Relaxed point defects in AgAl6GaIn8O24 (P-6m2)

Each is one defect in a periodic cell, named by the atoms that it adds and removes. Nearby atoms may have rearranged, and its site needn't be the most stable one. Unless it was free, the lattice is the bulk crystal's, which may come from another functional.

One O vacancy (Ag3Al18Ga3In24O71, charge +2), loosely relaxed in r2SCAN:
119
Lattice="9.8999 5.7157 0 0 11.4314 0 0 0 11.8652" pbc="T T T"
O 3.465 3.592 0
Ag 3.24 5.682 -0.001
O 7.977 6.635 0.009
O 0 9.349 0.003
O 3.3 9.527 0.001
O 4.797 12.473 0.001
O 8.353 12.637 0.002
Al 5.058 14.241 0
Al 8.238 14.408 -0.001
O 1.562 2.907 1.74
O 0.003 5.617 1.74
O 8.336 8.629 1.74
O 0.002 0.029 1.946
O 3.273 5.705 1.946
O 6.562 5.674 1.926
O 1.667 8.619 1.925
O 4.901 8.563 1.925
O 3.331 11.395 1.925
O 6.624 11.416 1.945
O 5.003 14.28 1.926
O 8.233 14.34 1.926
In 8.231 6.664 2.948
In 0.001 3.811 2.981
In 3.313 3.797 2.951
In 6.6 3.811 3.033
In 1.645 6.686 2.962
In 4.961 6.674 2.996
In 0 9.515 2.992
In 3.3 9.527 3.024
In 6.588 9.513 2.957
In 1.667 12.381 2.959
In 4.938 12.391 2.993
In 8.257 12.403 2.952
O 3.259 1.931 3.986
O 1.64 4.754 4.013
O 6.643 7.644 3.985
O 9.896 7.634 4.013
O 8.263 10.474 4.013
O 9.899 13.29 3.987
O 4.924 4.77 4.061
O 8.27 4.782 4.061
O 3.297 7.6 4.06
O 1.633 10.493 4.06
O 4.972 10.486 4.06
O 6.606 13.311 4.06
O 1.588 0.94 5.926
Al 0 1.906 5.932
Ga 3.272 1.922 5.931
O 0 3.811 5.933
O 6.6 3.81 5.929
O 3.28 3.872 5.934
Al 1.65 4.763 5.933
Al 4.94 4.771 5.932
O 1.693 6.621 5.926
O 4.939 6.662 5.931
O 8.313 6.655 5.934
Ga 0.001 7.589 5.931
Al 3.302 7.609 5.931
Ga 6.629 7.637 5.93
O 0.001 9.54 5.933
O 3.301 9.527 5.934
O 6.62 9.587 5.928
Al 1.639 10.484 5.931
Al 4.961 10.487 5.931
Al 8.251 10.479 5.931
O 8.208 12.337 5.933
O 4.962 12.378 5.932
Al 6.599 13.324 5.931
Al 8.262 16.199 5.932
O 4.929 4.77 7.803
O 8.266 4.779 7.802
O 3.293 7.595 7.802
O 1.633 10.5 7.802
O 4.977 10.485 7.802
O 8.26 10.471 7.85
O 6.607 13.314 7.803
O 0.004 1.917 7.851
O 3.257 1.929 7.876
O 1.639 4.761 7.851
O 0.003 7.572 7.876
O 6.642 7.646 7.875
In 6.601 3.81 8.837
In 3.301 9.527 8.829
In 0 3.811 8.88
In 3.313 3.797 8.907
In 1.644 6.689 8.917
In 4.962 6.675 8.866
In 8.232 6.665 8.903
In 0.001 9.514 8.863
In 6.588 9.511 8.911
In 1.671 12.38 8.915
In 4.941 12.39 8.865
In 8.258 12.402 8.906
O 3.279 5.701 9.917
O 6.567 5.679 9.938
O 9.898 5.743 9.916
O 1.667 8.631 9.936
O 4.897 8.562 9.937
O 3.34 11.391 9.937
O 6.627 11.417 9.917
O 5.001 14.278 9.938
O 8.236 14.339 9.938
O 1.563 2.911 10.122
O 8.337 8.621 10.123
O 9.896 11.33 10.123
O 1.542 6.922 11.849
Ag -0.001 0.07 11.863
Al 2.004 2.653 11.863
O 6.6 3.811 11.862
Al 6.502 5.647 11.864
O 5.104 6.758 11.863
Al 7.895 8.37 11.864
Al 4.841 8.525 11.863
Al 1.661 8.693 11.863
O 6.433 9.31 11.859
Al 3.397 11.363 11.863
Ag 6.664 11.395 11.864
Al 9.898 11.841 11.864
O 1.922 12.35 11.855

One O vacancy (Ag3Al18Ga3In24O71), loosely relaxed in r2SCAN:
119
Lattice="9.8999 5.7157 0 0 11.4314 0 0 0 11.8652" pbc="T T T"
Al 1.649 2.864 0.006
Al 4.954 2.862 0.001
O 3.305 3.587 0.003
Al 6.598 5.713 0.006
O 1.45 6.777 0.008
O 5.143 6.784 0.013
Al 1.653 8.573 0.006
Al 4.946 8.575 0.001
Al 8.251 8.576 0.006
O 6.596 9.301 0.012
Al 3.302 11.43 0.006
Al 9.898 11.426 0
O 4.757 12.503 0.011
O 8.445 12.492 0.002
Al 8.244 14.287 0.006
O 1.862 1.079 0.175
O 8.04 6.789 0.169
O 9.897 14.995 0.177
Ag 0.007 11.428 0.374
O 1.616 2.938 1.921
O 4.979 2.879 1.919
O 6.555 5.648 1.923
O 3.298 5.715 1.937
O 1.735 8.565 1.921
O 4.916 8.593 1.919
O 8.285 8.647 1.922
O 3.347 11.362 1.921
O 6.599 11.432 1.936
O 9.897 11.397 1.919
O 8.163 14.277 1.922
In 1.724 0.997 2.848
In 9.899 15.155 2.845
In 8.175 6.712 2.855
In 3.313 3.806 2.967
In 6.589 3.805 3.042
In 1.637 6.66 2.963
In 4.948 6.683 2.958
In 3.309 9.522 3.046
In 6.586 9.521 2.96
In 9.899 9.538 3.04
In 4.95 12.399 2.96
In 8.26 12.374 2.967
O 0.001 1.798 3.931
O 1.554 10.533 3.93
O 8.344 16.247 3.931
O 3.3 1.905 3.996
O 0 7.622 3.996
O 6.596 7.622 3.997
O 1.676 4.774 4.059
O 4.928 4.785 4.059
O 3.295 7.591 4.058
O 4.973 10.5 4.059
O 8.221 10.486 4.059
O 6.602 13.308 4.059
O -0.001 3.775 5.843
O 6.63 3.829 5.841
O 3.268 9.545 5.839
O 1.594 0.921 5.889
Al -0.001 1.874 5.893
Ga 3.29 1.901 5.923
O 3.307 3.859 5.934
Al 1.658 4.758 5.932
Al 4.95 4.775 5.931
Al 8.277 4.779 5.894
O 1.686 6.639 5.938
O 8.304 6.637 5.886
O 4.905 6.652 5.94
Al 3.29 7.616 5.931
Ga 6.607 7.617 5.923
O 0 9.59 5.891
O 6.592 9.574 5.939
Al 1.622 10.495 5.894
Al 4.949 10.49 5.931
Al 8.24 10.473 5.932
O 4.993 12.367 5.94
O 8.212 12.354 5.934
Al 6.608 13.332 5.931
Ga 9.899 13.346 5.923
O 3.266 1.889 7.844
O 1.64 4.755 7.804
O 4.961 4.756 7.804
O 8.229 4.754 7.77
O 3.298 7.636 7.804
O 6.634 7.602 7.844
O 9.898 7.642 7.771
O 1.671 10.468 7.771
O 4.936 10.472 7.804
O 8.26 10.473 7.804
O 6.602 13.35 7.804
O 9.898 13.373 7.844
In 1.615 0.933 8.906
In -0.001 3.792 8.913
In 3.294 3.779 8.885
In 6.615 3.82 8.914
In 8.284 6.649 8.911
In 1.624 6.69 8.881
In 4.981 6.68 8.878
In 3.284 9.536 8.919
In 6.605 9.494 8.879
In -0.001 9.567 8.903
In 4.918 12.396 8.879
In 8.274 12.405 8.886
O 0 5.69 9.946
O 3.3 5.719 9.889
O 4.93 8.584 9.947
O 0.001 11.43 9.901
O 6.596 11.43 9.888
O 4.972 14.301 9.946
O 1.635 2.848 9.973
O 6.614 5.71 9.974
O 1.645 8.591 9.974
O 8.262 8.565 9.974
O 3.284 11.427 9.975
O 8.253 14.308 9.973
O -0.001 3.815 11.849
O 6.596 3.809 11.847
Ag 3.299 5.718 11.848
O 3.303 9.524 11.845
Ag 6.598 11.43 11.848

One O vacancy (Ag3Al18Ga3In24O71, charge +1, atomic moments summing to 0.9 μB), loosely relaxed in r2SCAN:
119
Lattice="9.8999 5.7157 0 0 11.4314 0 0 0 11.8652" pbc="T T T"
O 3.469 3.576 0.002
Al 6.499 5.649 -0.001
Ag 3.24 5.679 -0.001
Al 0.001 6.136 -0.001
O 7.963 6.636 0.006
O 3.299 9.528 0.002
O 4.787 12.478 0.001
O 8.37 12.651 0.002
Al 5.057 14.234 -0.001
Al 8.241 14.411 -0.001
O 9.899 15.051 0.001
O 1.56 2.907 1.741
O 0.004 5.616 1.742
O 8.336 8.627 1.741
O 6.56 5.67 1.932
O 1.669 8.624 1.93
O 4.895 8.565 1.931
O 3.333 11.39 1.93
O 5.008 14.28 1.931
O 8.228 14.347 1.932
O 0.004 0.026 1.976
O 3.278 5.703 1.974
O 6.625 11.416 1.978
In 3.315 3.799 2.945
In 8.234 6.662 2.943
In 8.252 12.403 2.947
In 0 3.81 2.982
In 6.6 3.811 3.04
In 1.65 6.685 2.954
In 4.956 6.674 2.99
In 0 9.518 2.988
In 3.3 9.526 3.032
In 6.586 9.517 2.953
In 1.666 12.378 2.955
In 4.944 12.388 2.986
O 3.259 1.931 3.984
O 1.636 4.752 4.019
O -0.001 7.572 3.985
O 6.644 7.645 3.984
O 9.897 7.639 4.019
O 8.269 10.471 4.02
O 4.927 4.769 4.068
O 8.267 4.781 4.067
O 3.295 7.603 4.068
O 1.636 10.491 4.068
O 4.968 10.485 4.068
O 6.606 13.315 4.068
O 1.588 0.941 5.926
Al 0.001 1.909 5.932
Ga 3.272 1.922 5.931
O 0.001 3.811 5.934
O 6.6 3.812 5.927
O 3.28 3.871 5.934
Al 1.647 4.761 5.932
Al 4.942 4.771 5.932
O 1.691 6.62 5.927
O 4.94 6.663 5.931
O 8.313 6.657 5.933
Ga 0 7.588 5.931
Al 3.302 7.61 5.932
Ga 6.629 7.638 5.931
O 0 9.538 5.932
O 3.3 9.526 5.936
O 6.621 9.586 5.927
Al 1.64 10.482 5.931
Al 4.958 10.486 5.931
Al 8.254 10.477 5.932
O 8.209 12.336 5.933
O 4.96 12.378 5.933
Al 6.598 13.326 5.931
Al 8.26 16.199 5.931
O 0.004 1.923 7.845
O 1.635 4.758 7.845
O 4.931 4.769 7.795
O 8.262 4.778 7.794
O 3.291 7.598 7.795
O 1.635 10.498 7.794
O 4.973 10.483 7.794
O 8.265 10.468 7.844
O 6.607 13.319 7.795
O 3.257 1.929 7.877
O 0.002 7.572 7.878
O 6.643 7.647 7.877
In 6.6 3.811 8.83
In 3.3 9.528 8.821
In 0 3.812 8.879
In 3.314 3.8 8.911
In 1.647 6.688 8.922
In 4.956 6.673 8.871
In 8.235 6.662 8.91
In 0 9.521 8.869
In 6.585 9.515 8.919
In 1.668 12.378 8.92
In 4.945 12.387 8.871
In 8.253 12.402 8.911
O 3.28 5.702 9.889
O 6.564 5.675 9.932
O 9.899 5.742 9.887
O 1.669 8.634 9.931
O 4.889 8.563 9.931
O 3.341 11.386 9.931
O 6.625 11.42 9.884
O 5.004 14.279 9.932
O 8.232 14.344 9.932
O 1.562 2.913 10.12
O 8.339 8.621 10.121
O 9.898 11.33 10.122
Ag 0.003 0.073 11.864
Al 2.01 2.651 11.863
O 6.599 3.811 11.861
O 5.115 6.766 11.864
O 1.535 6.933 11.853
Al 7.886 8.363 11.864
Al 4.84 8.521 11.863
Al 1.658 8.694 11.863
O 6.428 9.29 11.857
Al 3.402 11.366 11.863
Ag 6.67 11.392 11.864
O 1.939 12.357 11.855
